Relaxed structures: F-43m ZnS(110) on Fd-3m Si(110)

3 cells of ZnS(110) on 3 of Si(110), with [1-1-2] along [1-1-2]; the film is strained by +1.1% and +1.1% in the plane and −0.7% along its normal. The learned potential PET-MAD placed the film on the substrate, for up to three pairs of terminations. DFT then relaxed up to 6 Å on each side of the interface, with the rest of the substrate held and the rest of the film rigid, and the same atoms of each slab alone.

The interface (6 H, 30 S, 72 Si and 30 Zn atoms), relaxed in r2SCAN+rVV10:
138
Lattice="3.8403 5.431 0 -7.6806 5.431 0 0 0 56" pbc="T T F"
H 0.008 2.223 7.314
H -5.749 4.58 7.314
H -1.909 4.58 7.314
H 1.932 4.58 7.314
H -3.832 7.654 7.314
H 0.008 7.654 7.314
Si 0.008 1.355 8.531
Si -5.753 5.451 8.529
Si -1.913 5.451 8.529
Si 1.927 5.451 8.529
Si -3.832 6.786 8.531
Si 0.008 6.786 8.531
Si -3.835 2.723 10.43
Si 0.006 2.723 10.43
Si -5.754 4.077 10.429
Si -1.914 4.077 10.429
Si 1.927 4.077 10.429
Si -3.835 8.154 10.43
Si 0.004 1.359 12.342
Si -5.758 5.435 12.344
Si -1.918 5.435 12.344
Si 1.922 5.435 12.344
Si -3.836 6.79 12.342
Si 0.004 6.79 12.342
Si -3.84 2.716 14.257
Si 0 2.716 14.257
Si -5.76 4.073 14.257
Si -1.92 4.073 14.257
Si 1.92 4.073 14.257
Si -3.84 8.146 14.257
Si 0 1.358 16.177
Si -5.76 5.431 16.177
Si -1.92 5.431 16.177
Si 1.92 5.431 16.177
Si -3.84 6.789 16.177
Si 0 6.789 16.177
Si -3.84 2.716 18.097
Si 0 2.716 18.097
Si -5.76 4.073 18.097
Si -1.92 4.073 18.097
Si 1.92 4.073 18.097
Si -3.84 8.146 18.097
Si 0 1.358 20.017
Si -5.76 5.431 20.017
Si -1.92 5.431 20.017
Si 1.92 5.431 20.017
Si -3.84 6.789 20.017
Si 0 6.789 20.017
Si -3.84 2.716 21.938
Si 0 2.716 21.938
Si -5.76 4.073 21.938
Si -1.92 4.073 21.938
Si 1.92 4.073 21.938
Si -3.84 8.146 21.938
Si 0 1.358 23.858
Si -5.76 5.431 23.858
Si -1.92 5.431 23.858
Si 1.92 5.431 23.858
Si -3.84 6.789 23.858
Si 0 6.789 23.858
Si -3.821 2.745 25.774
Si 0.013 2.697 25.82
Si -1.888 4.08 25.778
Si 1.918 4.077 25.766
Si -3.872 8.131 25.753
Si -1.95 9.479 25.774
Si -1.878 5.565 27.607
Si -3.905 6.714 27.609
Si -5.804 5.338 27.738
Si 1.929 5.407 27.692
Si 0.08 6.84 27.695
Si 0 1.346 27.792
Si -1.935 4.232 29.479
Si -1.98 9.216 29.542
Si -3.742 2.71 29.647
Si -0.011 2.884 29.642
Si 2.008 4.077 29.615
Si -3.94 7.934 29.558
S -6.143 4.901 31.377
Zn -4.145 6.481 31.4
S -2.076 5.203 31.53
Zn 2.815 5.229 31.474
S -0.489 2.067 31.688
Zn -2.738 2.797 31.78
S 1.527 4.741 33.448
Zn -0.559 5.822 33.371
Zn 0.95 2.495 33.536
Zn -5.475 4.323 33.559
S -4.84 6.603 33.643
S -0.014 8.104 33.72
S -0.429 1.978 35.371
Zn -2.365 3.261 35.415
Zn 2.742 5.164 35.394
S -1.743 5.501 35.38
S -3.011 9.26 35.386
Zn -3.542 6.994 35.478
Zn 0.841 2.415 37.288
S -3.655 2.862 37.288
Zn -5.56 4.225 37.288
S 1.466 4.673 37.288
Zn -0.439 6.036 37.288
S -4.935 6.483 37.288
S -0.454 1.957 39.173
Zn -2.359 3.32 39.173
Zn 2.761 5.13 39.173
S -1.735 5.578 39.173
Zn -3.639 6.941 39.173
S -3.015 9.199 39.173
Zn 0.841 2.415 41.058
S -3.655 2.862 41.058
Zn -5.56 4.225 41.058
S 1.466 4.673 41.058
Zn -0.439 6.036 41.058
S -4.935 6.483 41.058
S -0.454 1.957 42.943
Zn -2.359 3.32 42.943
Zn 2.761 5.13 42.943
S -1.735 5.578 42.943
Zn -3.639 6.941 42.943
S -3.015 9.199 42.943
Zn 0.848 2.419 44.801
S -3.641 2.869 44.843
Zn -5.553 4.23 44.801
S 1.479 4.679 44.843
Zn -0.432 6.04 44.801
S -4.921 6.49 44.843
S -0.455 1.959 46.697
S -1.735 5.58 46.697
S -3.015 9.2 46.697
Zn -2.362 3.321 46.786
Zn 2.759 5.132 46.786
Zn -3.642 6.942 46.786
Zn 1.198 2.545 48.148
Zn -5.202 4.356 48.148
Zn -0.082 6.166 48.148
S -3.579 2.892 48.698
S 1.542 4.702 48.698
S -4.859 6.513 48.698

The strained slab of F-43m ZnS(110) alone (30 S and 30 Zn atoms), relaxed in r2SCAN+rVV10:
60
Lattice="3.8403 5.431 0 -7.6806 5.431 0 0 0 30.24" pbc="T T F"
S -0.367 1.981 6.537
S -1.649 5.601 6.537
S -2.928 9.223 6.537
Zn -1.989 3.444 7.086
Zn 3.13 5.256 7.087
Zn -3.27 7.067 7.087
Zn -0.43 6.031 8.449
Zn 0.85 2.411 8.45
S -3.646 2.858 8.541
Zn -5.551 4.222 8.45
S 1.475 4.668 8.541
S -4.925 6.479 8.541
S -0.43 1.958 10.393
Zn -2.341 3.319 10.434
Zn 2.78 5.13 10.434
S -1.709 5.579 10.392
Zn -3.62 6.939 10.434
S -2.99 9.199 10.394
Zn 0.848 2.408 12.293
S -3.647 2.855 12.293
Zn -5.552 4.218 12.293
S 1.473 4.665 12.293
Zn -0.432 6.028 12.293
S -4.927 6.476 12.293
S -0.447 1.95 14.178
Zn -2.352 3.313 14.178
Zn 2.768 5.123 14.178
S -1.727 5.571 14.178
Zn -3.632 6.933 14.178
S -3.007 9.191 14.178
Zn 0.848 2.408 16.063
S -3.647 2.855 16.063
Zn -5.552 4.218 16.063
S 1.473 4.665 16.063
Zn -0.432 6.028 16.063
S -4.927 6.476 16.063
S -0.447 1.95 17.948
Zn -2.352 3.313 17.948
Zn 2.768 5.123 17.948
S -1.727 5.571 17.948
Zn -3.632 6.933 17.948
S -3.007 9.191 17.948
Zn 0.855 2.412 19.807
S -3.634 2.862 19.849
Zn -5.545 4.222 19.807
S 1.487 4.672 19.849
Zn -0.425 6.033 19.807
S -4.914 6.482 19.849
S -0.448 1.952 21.703
S -1.728 5.572 21.703
S -3.008 9.193 21.703
Zn -2.354 3.314 21.791
Zn 2.766 5.124 21.791
Zn -3.634 6.935 21.791
Zn 1.206 2.538 23.153
Zn -5.195 4.348 23.153
Zn -0.074 6.159 23.153
S -3.571 2.885 23.704
S 1.549 4.695 23.704
S -4.851 6.505 23.704
